Relaxed structures from a DFT study of an N vacancy near the interface of Al2O3 on GaN(0001)

They can include metastable forms and reference structures, such as a clean host or a free molecule. Learned potentials proposed many of the starting structures, and made any amorphous part.

A periodic cell (Al52Ga75H4N74O79, net moment 1 μB), relaxed in r2SCAN:
284
Lattice="11.4785 0 0 -0.4415 11.47 0 -0.3313 -0.3754 23.6772" pbc="T T T"
N 7.87 5.503 0.041
N 0.798 10.1 0.029
N 8.749 2.466 0.115
N 2.532 4.013 0.079
N 10.961 4.794 0.122
N 6.969 8.559 0.149
N 6.548 0.183 0.231
N 0.341 1.699 0.194
N 4.759 6.269 0.164
N 1.692 7.073 0.244
N 3.913 9.377 0.182
N 10.048 7.837 0.286
N 9.16 10.895 0.283
Ga 5.166 1.493 0.674
Ga 2.164 2.203 0.703
Ga 7.361 3.745 0.679
Ga 2.551 10.636 0.738
Ga 10.482 3.021 0.777
Ga 4.319 4.475 0.75
Ga 1.231 5.253 0.794
Ga 9.585 6.009 0.807
Ga 6.565 6.755 0.773
Ga 3.495 7.583 0.805
Ga 0.345 8.369 0.819
Ga 5.678 9.838 0.822
Ga 10.971 11.347 0.795
Ga 8.308 0.741 0.853
Ga 8.69 9.089 0.884
N 5.193 1.454 2.666
N 2.117 2.216 2.674
N 10.513 2.991 2.732
N 7.403 3.738 2.681
N 4.315 4.499 2.713
N 1.24 5.281 2.734
N 6.546 6.792 2.734
N 3.461 7.577 2.737
N 2.548 10.635 2.702
N 10.959 11.388 2.737
N 8.298 0.704 2.78
N 9.629 6.018 2.76
N 0.355 8.349 2.75
N 8.732 9.098 2.807
N 5.662 9.867 2.758
Ga 3.438 0.949 3.341
Ga 5.646 3.226 3.339
Ga 6.517 0.197 3.368
Ga 0.359 1.708 3.361
Ga 8.736 2.497 3.377
Ga 2.554 3.993 3.358
Ga 10.969 4.765 3.405
Ga 7.856 5.505 3.37
Ga 4.776 6.28 3.354
Ga 1.689 7.072 3.351
Ga 10.067 7.809 3.389
Ga 6.965 8.576 3.405
Ga 3.881 9.372 3.361
Ga 0.802 10.125 3.394
Ga 9.187 10.891 3.399
N 6.525 0.193 5.317
N 3.425 0.95 5.301
N 0.349 1.698 5.319
N 8.752 2.48 5.334
N 5.645 3.234 5.303
N 2.541 4.001 5.321
N 7.874 5.516 5.325
N 4.774 6.291 5.308
N 1.694 7.109 5.279
N 10.07 7.803 5.34
N 6.973 8.589 5.348
N 3.882 9.379 5.312
N 0.788 10.121 5.337
N 9.189 10.882 5.347
N 10.999 4.765 5.375
Ga 5.188 1.454 5.949
Ga 4.31 4.506 5.937
Ga 3.457 7.587 5.928
Ga -0.085 -0.079 5.993
Ga 8.296 0.686 5.964
Ga 2.101 2.215 5.969
Ga 10.523 2.974 5.991
Ga 7.411 3.739 5.962
Ga 1.292 5.352 6.011
Ga 9.643 6.015 5.988
Ga 6.547 6.792 5.951
Ga 0.351 8.335 5.964
Ga 8.753 9.088 5.974
Ga 5.646 9.878 5.957
Ga 2.549 10.639 5.967
N -0.075 -0.122 7.949
N 8.286 0.65 7.916
N 5.165 1.446 7.896
N 2.072 2.201 7.93
N 10.497 2.914 7.947
N 7.392 3.729 7.913
N 4.243 4.505 7.885
N 9.666 5.966 7.943
N 6.556 6.791 7.896
N 3.447 7.574 7.876
N 0.352 8.28 7.919
N 8.77 9.063 7.924
N 5.632 9.872 7.903
N 2.529 10.627 7.916
Ga 5.598 3.232 8.513
Ga 4.769 6.286 8.48
Ga 1.684 6.969 8.453
Ga 6.977 8.602 8.513
Ga 3.86 9.36 8.534
Ga 6.502 0.193 8.556
Ga 3.413 0.933 8.582
Ga 0.334 1.644 8.637
Ga 8.714 2.431 8.552
Ga 2.457 3.994 8.571
Ga 7.864 5.506 8.569
Ga 10.074 7.755 8.586
Ga 0.796 10.055 8.607
Ga 9.19 10.858 8.577
Ga 10.957 4.667 8.67
N 5.62 3.241 10.437
N 4.773 6.305 10.402
N 6.978 8.655 10.444
N 6.47 0.234 10.503
N 3.386 0.91 10.537
N 8.723 2.426 10.491
N 2.595 3.956 10.529
N 7.798 5.521 10.528
N 1.68 6.979 10.48
N 10.055 7.731 10.537
N 3.839 9.355 10.472
N 9.207 10.869 10.522
N 0.332 1.611 10.634
N 10.825 4.713 10.643
N 0.795 9.991 10.569
Ga 1.196 5.185 10.999
Ga 7.382 3.704 11.054
Ga 4.369 4.547 11.074
Ga 6.495 6.86 11.065
Ga 3.465 7.56 11.056
Ga 8.765 9.092 11.086
Ga 5.616 9.907 11.059
Ga 8.263 0.642 11.183
Ga 5.132 1.508 11.172
Ga 2.109 2.19 11.21
Ga 10.453 2.886 11.178
Ga 0.336 8.199 11.217
Ga 2.528 10.592 11.203
Ga 9.508 6.009 11.302
Ga -0.519 11.242 11.294
H 8.289 0.572 12.716
O 1.123 5.017 12.843
O 6.555 7.39 12.828
O 7.311 3.358 12.879
O 4.771 4.775 12.916
O 3.848 7.494 12.869
O 9.061 8.951 12.917
O 5.308 9.996 12.872
O 4.778 1.927 12.952
O 1.826 2.435 13.048
O 10.392 2.975 13.111
O 0.225 7.835 13.135
O -0.261 10.693 13.091
O 2.541 10.834 13.083
O 8.998 6.133 13.151
Al 5.599 3.304 13.747
Al 8.111 7.674 13.659
Al 0.511 3.582 13.795
Al 5.264 8.385 13.797
Al 8.718 2.902 13.901
Al 4.013 6.063 13.91
Al 0.839 6.372 13.93
Al 4.148 10.909 13.94
Al 10.558 9.184 14.063
Al 1.121 11.125 14.295
Al 2.846 2.389 14.52
O 8.649 1.327 14.754
O -0.294 5.235 14.825
O 2.42 6.198 14.769
Al 9.331 5.744 14.92
O 6.953 8.624 14.851
O 5.539 0.464 15.015
O 4.116 3.593 14.994
O 4.227 9.424 14.968
O 5.067 6.865 15.05
O 9.657 7.629 15.104
O 3.056 0.733 15.211
O 0.419 0.773 15.174
O 6.65 2.977 15.229
O 8.971 4.023 15.192
O 0.708 9.612 15.224
O 9.436 10.241 15.21
Al 10.143 0.496 15.364
O 1.362 3.138 15.362
Al 7.024 1.171 15.595
O 7.517 5.945 15.654
Al 7.954 9.641 15.94
Al 6.488 7.322 16.12
Al 7.456 4.224 16.293
Al 4.502 0.84 16.501
Al 2.412 6.492 16.515
Al 0.623 1.968 16.631
Al -0.168 5.064 16.63
O 7.255 11.095 16.564
Al 4.34 3.963 16.723
Al 4.061 9.161 16.659
O 10.324 1.436 16.838
O 0.74 6.488 16.918
O 2.579 8.218 16.852
Al 0.973 9.109 16.889
O 9.722 5.831 16.958
Al 9.619 7.618 17.021
O 7.966 8.273 17.079
O 6.147 1.443 17.211
O 3.813 2.368 17.28
O 5.32 8.057 17.345
O 5.917 4.526 17.368
O 3.23 5.217 17.415
O 10.766 8.911 17.437
O -0.024 3.55 17.504
O 3.976 10.755 17.461
O 8.501 3.823 17.776
Al 9.567 2.466 18.023
Al 7.149 0.374 18.083
O 1.505 1.393 18.112
O 1.555 9.864 18.473
Al 9.058 5.366 18.696
O 8.496 1.198 18.76
Al 3.304 2.327 18.971
O 9.696 7.229 19.002
Al 5.071 7.684 19.062
Al 10.266 9.309 19.12
Al 1.53 -0.014 19.207
Al 5.892 4.643 19.196
O 2.133 3.681 19.345
O 5.905 10.804 19.255
O -0.632 11.025 19.316
Al 0.31 3.475 19.384
O 10.708 4.966 19.444
Al 2.928 5.325 19.373
O 4.649 6.017 19.422
O 3.747 8.82 19.426
O 8.677 10.129 19.353
Al 4.091 10.661 19.359
O 10.566 2.202 19.505
O 1.678 6.648 19.463
O 3.394 0.612 19.599
Al 1.943 8.453 19.648
Al 9.861 0.509 19.681
O 4.809 3.276 19.671
O 7.534 5.214 19.705
Al -0.194 6.672 19.811
O 6.498 8.1 19.935
Al 7.11 9.694 19.867
O 0.115 8.508 20.077
O 1.582 -0.27 21.137
O 6.735 2.09 21.347
O 0.539 3.631 21.311
O 3.047 5.14 21.301
O 3.98 10.632 21.323
O 9.323 0.635 21.415
O 5.809 4.776 21.532
O 2.04 8.66 21.469
O 3.407 2.293 21.551
Al 5.243 2.945 21.557
O 8.965 3.863 21.58
Al 7.605 5.136 21.649
O 10.785 6.323 21.554
O 7.24 9.764 21.637
Al 3.167 0.466 21.677
O 8.021 6.925 21.723
O 4.831 7.648 21.742
O 10.025 9.267 21.736
Al 0.476 9.601 21.761
Al 8.351 2.139 21.902
Al 2.237 3.649 21.868
Al 10.61 4.525 21.918
Al 6.632 8.074 21.888
Al 4.482 5.901 21.979
Al 3.667 9.012 22.005
Al 9.63 7.529 22.138
Al 8.764 10.483 22.143
H -0.014 1.307 22.849
H 6.253 -0.218 22.887
H 1.358 6.723 22.9
N 3.098 0.521 23.651
N 5.267 2.873 23.65

A periodic cell (Al52Ga75H4N74O79, net moment 1 μB), relaxed in r2SCAN:
284
Lattice="11.4785 0 0 -0.4415 11.47 0 -0.3313 -0.3754 23.6772" pbc="T T T"
N 7.851 5.497 0.031
N 0.79 10.084 0.038
N 8.729 2.453 0.101
N 2.519 4.003 0.078
N 10.945 4.783 0.116
N 6.531 0.17 0.232
N 0.334 1.681 0.183
N 4.74 6.264 0.171
N 1.678 7.06 0.249
N 6.958 8.554 0.15
N 3.898 9.363 0.194
N 10.041 7.835 0.289
N 9.151 10.888 0.284
Ga 5.152 1.483 0.674
Ga 2.153 2.193 0.702
Ga 7.346 3.737 0.668
Ga 2.539 10.627 0.749
Ga 8.293 0.729 0.847
Ga 10.467 2.999 0.751
Ga 4.304 4.467 0.753
Ga 1.216 5.241 0.793
Ga 9.565 6.006 0.79
Ga 6.548 6.75 0.77
Ga 3.472 7.571 0.824
Ga 0.339 8.354 0.836
Ga 5.663 9.826 0.829
Ga 10.963 11.332 0.799
Ga 8.679 9.082 0.885
N 5.176 1.441 2.665
N 2.105 2.203 2.673
N 10.491 2.954 2.7
N 7.385 3.727 2.667
N 4.294 4.49 2.716
N 1.212 5.258 2.733
N 9.595 6.02 2.735
N 6.52 6.789 2.728
N 2.533 10.623 2.715
N 10.952 11.366 2.742
N 8.279 0.685 2.773
N 3.422 7.559 2.763
N 0.353 8.321 2.773
N 8.719 9.089 2.808
N 5.64 9.852 2.765
Ga 3.423 0.938 3.35
Ga 5.629 3.215 3.331
Ga 10.917 4.739 3.343
Ga 6.499 0.183 3.368
Ga 0.349 1.691 3.355
Ga 8.715 2.479 3.36
Ga 2.532 3.98 3.362
Ga 7.829 5.498 3.351
Ga 4.755 6.274 3.359
Ga 1.661 7.025 3.407
Ga 10.055 7.801 3.388
Ga 6.952 8.568 3.406
Ga 3.86 9.355 3.377
Ga 0.792 10.102 3.411
Ga 9.175 10.882 3.398
N 6.508 0.179 5.317
N 3.412 0.942 5.313
N 0.348 1.684 5.315
N 8.719 2.457 5.315
N 5.628 3.227 5.292
N 2.517 3.995 5.329
N 10.875 4.721 5.276
N 7.831 5.515 5.302
N 4.755 6.294 5.31
N 10.067 7.803 5.339
N 6.968 8.588 5.349
N 3.858 9.351 5.328
N 9.185 10.878 5.346
N 1.652 6.997 5.369
N 0.785 10.084 5.358
Ga 5.179 1.45 5.95
Ga 7.396 3.735 5.943
Ga 4.301 4.508 5.923
Ga 9.593 6.02 5.942
Ga 6.526 6.796 5.949
Ga -0.083 -0.095 5.994
Ga 8.281 0.672 5.96
Ga 2.096 2.217 5.989
Ga 10.49 2.941 5.954
Ga 1.129 5.21 6.012
Ga 3.424 7.558 5.959
Ga 0.353 8.293 6.009
Ga 8.752 9.088 5.974
Ga 5.63 9.866 5.961
Ga 2.542 10.631 5.982
N 8.303 0.667 7.912
N 5.179 1.46 7.897
N 10.519 2.927 7.915
N 7.419 3.742 7.893
N 4.329 4.536 7.864
N 9.621 6.023 7.894
N 6.568 6.821 7.893
N 3.464 7.597 7.902
N 8.797 9.089 7.925
N 5.65 9.889 7.908
N 2.541 10.656 7.931
N -0.046 -0.108 7.951
N 2.1 2.29 7.954
N 0.407 8.242 7.967
Ga 8.738 2.453 8.535
Ga 5.638 3.243 8.503
Ga 10.956 4.742 8.462
Ga 4.797 6.319 8.493
Ga 7.002 8.624 8.514
Ga 3.879 9.388 8.545
Ga 6.52 0.211 8.555
Ga 3.42 0.974 8.589
Ga 0.368 1.672 8.624
Ga 2.569 4.116 8.578
Ga 7.86 5.525 8.553
Ga 1.769 6.968 8.639
Ga 10.099 7.778 8.587
Ga 0.817 10.056 8.62
Ga 9.213 10.883 8.576
N 5.648 3.269 10.427
N 4.807 6.337 10.416
N 7.011 8.676 10.446
N 6.505 0.264 10.502
N 3.412 0.939 10.542
N 8.757 2.466 10.47
N 2.628 3.982 10.541
N 10.922 4.756 10.473
N 7.84 5.539 10.513
N 10.093 7.763 10.541
N 3.875 9.393 10.485
N 9.235 10.897 10.523
N 0.364 1.645 10.62
N 1.727 7.061 10.63
N 0.818 10.031 10.583
Ga 7.409 3.728 11.048
Ga 1.251 5.235 11.002
Ga 10.499 2.949 11.108
Ga 4.404 4.574 11.078
Ga 6.541 6.878 11.07
Ga 3.524 7.609 11.106
Ga 8.794 9.119 11.09
Ga 5.658 9.936 11.059
Ga 8.3 0.683 11.172
Ga 5.162 1.535 11.166
Ga 2.138 2.222 11.214
Ga 9.568 6.024 11.249
Ga 2.555 10.626 11.21
Ga 0.355 8.258 11.274
Ga -0.495 11.286 11.295
H 8.338 0.636 12.705
O 1.075 5.04 12.829
O 6.616 7.387 12.836
O 4.81 1.949 12.937
O 7.326 3.379 12.871
O 4.792 4.794 12.921
O 3.917 7.523 12.902
O 9.095 8.979 12.921
O 5.37 10.001 12.877
O 1.836 2.464 13.053
O 10.398 3.024 13.053
O 9.066 6.134 13.118
O -0.229 10.728 13.092
O 2.579 10.85 13.098
O 0.23 7.876 13.184
Al 5.611 3.32 13.742
Al 8.175 7.679 13.661
Al 0.504 3.601 13.787
Al 5.33 8.386 13.81
Al 8.739 2.907 13.87
Al 4.043 6.077 13.924
Al 0.837 6.388 13.937
Al 4.195 10.888 13.927
Al 10.588 9.226 14.069
Al 1.147 11.167 14.311
Al 2.833 2.424 14.541
O 8.653 1.339 14.747
O -0.287 5.24 14.829
O 2.433 6.205 14.751
Al 9.348 5.733 14.905
O 6.982 8.624 14.854
O 5.527 0.481 15.009
O 4.117 3.613 14.994
O 4.275 9.424 14.97
O 5.097 6.859 15.071
O 9.646 7.624 15.1
O 0.411 0.807 15.166
O 3.027 0.771 15.234
O 6.647 2.986 15.227
O 8.982 4.015 15.177
O 0.721 9.655 15.238
O 9.45 10.253 15.219
Al 10.143 0.511 15.368
O 1.349 3.169 15.365
Al 7.02 1.183 15.587
O 7.54 5.943 15.652
Al 7.968 9.646 15.944
Al 6.515 7.322 16.13
Al 7.465 4.225 16.286
Al 4.492 0.85 16.497
Al 2.426 6.5 16.501
Al 0.621 1.983 16.636
Al -0.152 5.067 16.631
O 7.253 11.1 16.554
Al 4.347 3.974 16.724
Al 4.079 9.165 16.658
O 10.322 1.442 16.846
O 2.592 8.226 16.837
O 0.752 6.502 16.896
Al 0.984 9.114 16.89
O 9.737 5.826 16.965
Al 9.626 7.611 17.016
O 7.977 8.277 17.085
O 6.143 1.445 17.204
O 3.812 2.38 17.279
O 5.924 4.533 17.368
O 3.23 5.223 17.411
O 5.336 8.064 17.351
O 10.774 8.903 17.433
O -0.016 3.558 17.514
O 3.973 10.76 17.456
O 8.502 3.823 17.772
Al 9.555 2.461 18.03
Al 7.14 0.371 18.076
O 1.506 1.398 18.118
O 1.557 9.862 18.477
Al 9.058 5.364 18.696
O 8.486 1.191 18.761
Al 3.292 2.326 18.965
O 9.697 7.23 19.005
Al 5.068 7.682 19.063
Al 10.265 9.303 19.114
Al 1.526 -0.017 19.208
Al 5.887 4.643 19.197
O 2.128 3.683 19.346
O 5.9 10.799 19.25
O -0.636 11.022 19.306
Al 0.304 3.472 19.388
Al 2.923 5.325 19.372
O 4.643 6.016 19.42
O 3.742 8.816 19.423
O 8.675 10.123 19.352
Al 4.084 10.657 19.358
O 10.558 2.199 19.506
O 10.7 4.963 19.458
O 1.669 6.647 19.46
O 3.39 0.608 19.6
Al 9.856 0.501 19.678
O 4.799 3.278 19.668
O 7.53 5.213 19.704
Al 1.94 8.45 19.653
Al -0.198 6.671 19.819
O 6.493 8.097 19.94
Al 7.106 9.691 19.866
O 0.111 8.509 20.081
O 1.573 -0.277 21.139
O 6.72 2.086 21.337
O 0.531 3.623 21.311
O 3.038 5.137 21.302
O 3.971 10.623 21.327
O 9.315 0.629 21.411
O 5.797 4.774 21.529
O 2.035 8.652 21.474
O 3.396 2.287 21.551
Al 5.229 2.942 21.551
O 8.953 3.857 21.576
Al 7.594 5.133 21.647
O 10.781 6.322 21.56
O 7.234 9.761 21.637
Al 3.159 0.459 21.678
O 8.017 6.923 21.726
O 4.823 7.644 21.747
O 10.02 9.266 21.739
Al 0.47 9.593 21.766
Al 8.336 2.132 21.891
Al 2.228 3.644 21.867
Al 10.599 4.52 21.909
Al 6.626 8.071 21.889
Al 4.469 5.898 21.985
Al 3.659 9.005 22.017
Al 9.625 7.529 22.141
Al 8.758 10.479 22.143
H -0.011 1.277 22.839
H 6.233 -0.235 22.887
H 1.346 6.716 22.906
N 5.251 2.865 23.648
N 3.086 0.509 23.653

A periodic cell (Al52Ga75H4N74O79, charge +1), relaxed in r2SCAN:
284
Lattice="11.4785 0 0 -0.4415 11.47 0 -0.3313 -0.3754 23.6772" pbc="T T T"
N 7.86 5.501 0.043
N 0.793 10.091 0.039
N 8.739 2.461 0.112
N 2.525 4.009 0.082
N 10.952 4.789 0.127
N 6.538 0.176 0.232
N 0.335 1.691 0.193
N 4.748 6.268 0.172
N 6.962 8.557 0.153
N 3.904 9.368 0.19
N 1.683 7.065 0.256
N 10.043 7.835 0.296
N 9.154 10.893 0.285
Ga 5.159 1.487 0.669
Ga 2.159 2.196 0.695
Ga 7.354 3.741 0.67
Ga 4.313 4.471 0.745
Ga 2.544 10.63 0.74
Ga 8.299 0.735 0.847
Ga 10.473 3.011 0.765
Ga 1.223 5.245 0.794
Ga 9.573 6.007 0.8
Ga 6.556 6.754 0.769
Ga 3.483 7.577 0.813
Ga 0.34 8.361 0.829
Ga 5.669 9.832 0.822
Ga 10.965 11.339 0.793
Ga 8.682 9.088 0.882
N 5.185 1.445 2.665
N 2.111 2.204 2.674
N 10.503 2.975 2.725
N 7.397 3.732 2.678
N 4.309 4.494 2.716
N 1.228 5.266 2.749
N 6.532 6.791 2.734
N 2.54 10.625 2.71
N 10.954 11.377 2.74
N 8.288 0.696 2.779
N 9.614 6.018 2.759
N 3.438 7.567 2.758
N 0.354 8.333 2.771
N 8.724 9.094 2.808
N 5.649 9.859 2.763
Ga 3.434 0.938 3.337
Ga 5.643 3.216 3.327
Ga 2.553 3.975 3.338
Ga 6.508 0.189 3.363
Ga 0.353 1.698 3.353
Ga 8.725 2.487 3.366
Ga 10.94 4.751 3.371
Ga 7.839 5.501 3.356
Ga 4.766 6.277 3.35
Ga 1.675 7.051 3.375
Ga 10.057 7.808 3.384
Ga 6.956 8.573 3.4
Ga 3.871 9.364 3.366
Ga 0.796 10.117 3.397
Ga 9.179 10.888 3.393
N 6.517 0.184 5.317
N 3.422 0.939 5.303
N 0.347 1.692 5.318
N 8.742 2.473 5.329
N 5.644 3.226 5.295
N 2.545 3.981 5.323
N 7.853 5.516 5.314
N 4.762 6.292 5.31
N 1.667 7.043 5.349
N 10.062 7.808 5.34
N 6.966 8.59 5.347
N 3.865 9.358 5.323
N 0.784 10.103 5.347
N 9.185 10.883 5.345
N 10.949 4.749 5.356
Ga 5.186 1.448 5.944
Ga 7.407 3.738 5.949
Ga 4.326 4.504 5.918
Ga 1.236 5.259 5.901
Ga 6.535 6.799 5.944
Ga 3.444 7.571 5.944
Ga 11.389 -0.087 5.989
Ga 8.287 0.681 5.958
Ga 2.1 2.193 5.968
Ga 10.508 2.954 5.974
Ga 9.608 6.03 5.959
Ga 0.338 8.324 5.981
Ga 8.743 9.095 5.97
Ga 5.635 9.872 5.955
Ga 2.544 10.631 5.97
N -0.073 -0.101 7.948
N 8.293 0.67 7.913
N 5.169 1.454 7.893
N 2.083 2.224 7.932
N 10.527 2.956 7.941
N 7.408 3.742 7.902
N 4.297 4.522 7.865
N 9.62 6.02 7.915
N 6.546 6.815 7.891
N 3.418 7.564 7.896
N 0.35 8.287 7.938
N 8.767 9.089 7.923
N 5.627 9.88 7.904
N 2.527 10.636 7.921
Ga 8.724 2.448 8.546
Ga 5.628 3.231 8.507
Ga 2.568 3.991 8.539
Ga 4.775 6.305 8.49
Ga 6.977 8.621 8.517
Ga 3.86 9.372 8.542
Ga 6.507 0.203 8.556
Ga 3.422 0.938 8.586
Ga 0.347 1.66 8.639
Ga 10.846 4.73 8.613
Ga 7.834 5.527 8.563
Ga 1.684 7.056 8.582
Ga 10.061 7.793 8.594
Ga 0.793 10.08 8.617
Ga 9.192 10.879 8.581
N 5.625 3.258 10.427
N 4.782 6.325 10.407
N 6.986 8.67 10.446
N 6.482 0.254 10.501
N 3.393 0.93 10.535
N 8.738 2.455 10.478
N 2.59 3.985 10.487
N 7.815 5.535 10.519
N 1.694 7.023 10.546
N 10.066 7.753 10.54
N 3.848 9.377 10.476
N 9.214 10.888 10.525
N 0.342 1.632 10.626
N 10.876 4.742 10.555
N 0.799 10.014 10.575
Ga 1.222 5.218 11.015
Ga 7.388 3.721 11.053
Ga 4.38 4.565 11.069
Ga 6.511 6.875 11.076
Ga 3.495 7.591 11.088
Ga 8.767 9.114 11.1
Ga 5.629 9.927 11.065
Ga 8.274 0.668 11.181
Ga 5.142 1.524 11.173
Ga 2.117 2.211 11.205
Ga 10.47 2.914 11.157
Ga 2.535 10.613 11.211
Ga 9.525 6.032 11.29
Ga 0.331 8.24 11.26
Ga -0.515 11.265 11.305
H 8.308 0.614 12.713
O 1.097 5.041 12.835
O 6.584 7.391 12.835
O 4.778 1.949 12.94
O 7.312 3.373 12.87
O 4.767 4.785 12.906
O 3.876 7.511 12.885
O 9.075 8.963 12.922
O 5.327 10.003 12.876
O 1.835 2.473 13.033
O 10.39 3.014 13.078
O 9.035 6.133 13.135
O -0.249 10.709 13.093
O 2.552 10.838 13.086
O 0.229 7.855 13.154
Al 5.6 3.315 13.747
Al 8.14 7.677 13.673
Al 0.506 3.603 13.8
Al 5.294 8.391 13.812
Al 8.717 2.909 13.892
Al 4.027 6.071 13.919
Al 0.839 6.388 13.948
Al 4.159 10.904 13.944
Al 10.567 9.206 14.08
Al 1.131 11.14 14.311
Al 2.848 2.405 14.516
O 8.653 1.333 14.746
O -0.285 5.232 14.828
O 2.43 6.201 14.76
Al 9.342 5.74 14.922
O 6.964 8.63 14.853
O 5.536 0.481 15.007
O 4.12 3.608 14.989
O 4.248 9.429 14.973
O 5.083 6.866 15.057
O 9.65 7.63 15.098
O 3.049 0.745 15.205
O 0.418 0.787 15.176
O 6.656 2.984 15.219
O 8.976 4.023 15.185
O 0.707 9.622 15.229
O 9.439 10.252 15.217
Al 10.144 0.509 15.373
O 1.365 3.146 15.352
Al 7.025 1.179 15.592
O 7.528 5.951 15.645
Al 7.957 9.649 15.947
Al 6.5 7.325 16.129
Al 7.458 4.23 16.288
Al 4.501 0.85 16.499
Al 2.424 6.506 16.508
Al 0.627 1.987 16.637
Al -0.153 5.083 16.638
O 7.253 11.103 16.561
Al 4.337 3.973 16.722
Al 4.072 9.171 16.665
O 10.324 1.463 16.837
O 2.592 8.228 16.845
O 0.74 6.533 16.876
Al 0.972 9.094 16.889
O 9.73 5.833 16.956
Al 9.618 7.618 17.027
O 7.967 8.276 17.081
O 6.147 1.453 17.205
O 3.808 2.376 17.272
O 5.327 8.062 17.35
O 5.916 4.535 17.361
O 3.219 5.22 17.412
O 10.76 8.915 17.435
O 0.01 3.573 17.508
O 3.977 10.766 17.461
O 8.499 3.83 17.772
Al 9.546 2.464 18.03
Al 7.139 0.377 18.082
O 1.512 1.402 18.118
O 1.551 9.859 18.473
Al 9.055 5.368 18.699
O 8.488 1.194 18.763
Al 3.289 2.324 18.96
O 9.692 7.227 19.001
Al 5.068 7.684 19.065
Al 10.267 9.318 19.117
Al 1.529 -0.016 19.206
Al 5.886 4.643 19.191
O 5.901 10.803 19.255
O -0.634 11.033 19.309
Al 0.307 3.479 19.385
O 2.132 3.683 19.357
Al 2.922 5.328 19.376
O 4.643 6.017 19.42
O 3.743 8.82 19.427
O 8.677 10.13 19.361
Al 4.088 10.661 19.363
O 10.558 2.208 19.5
O 10.702 4.968 19.451
O 1.665 6.649 19.453
O 3.39 0.611 19.603
Al 9.858 0.511 19.684
O 4.803 3.276 19.665
O 7.527 5.213 19.705
Al 1.938 8.453 19.651
Al -0.202 6.675 19.82
O 6.495 8.101 19.94
Al 7.107 9.696 19.87
O 0.107 8.511 20.081
O 1.576 -0.276 21.14
O 6.727 2.088 21.346
O 0.531 3.627 21.315
O 3.038 5.145 21.306
O 3.975 10.628 21.329
O 9.322 0.637 21.417
Al 5.234 2.944 21.546
O 5.8 4.774 21.537
O 2.034 8.652 21.474
O 3.404 2.292 21.558
O 8.957 3.862 21.584
Al 7.596 5.135 21.645
O 10.781 6.323 21.563
O 7.236 9.764 21.641
Al 3.162 0.463 21.674
O 8.017 6.923 21.73
O 4.826 7.646 21.748
O 10.023 9.267 21.747
Al 0.471 9.595 21.763
Al 8.343 2.137 21.898
Al 2.231 3.648 21.863
Al 10.603 4.523 21.916
Al 6.628 8.073 21.887
Al 4.474 5.9 21.983
Al 3.661 9.007 22.008
Al 9.625 7.53 22.144
Al 8.76 10.483 22.142
H -0.019 1.295 22.848
H 6.243 -0.229 22.888
H 1.349 6.716 22.913
N 3.091 0.514 23.654
N 5.26 2.868 23.654
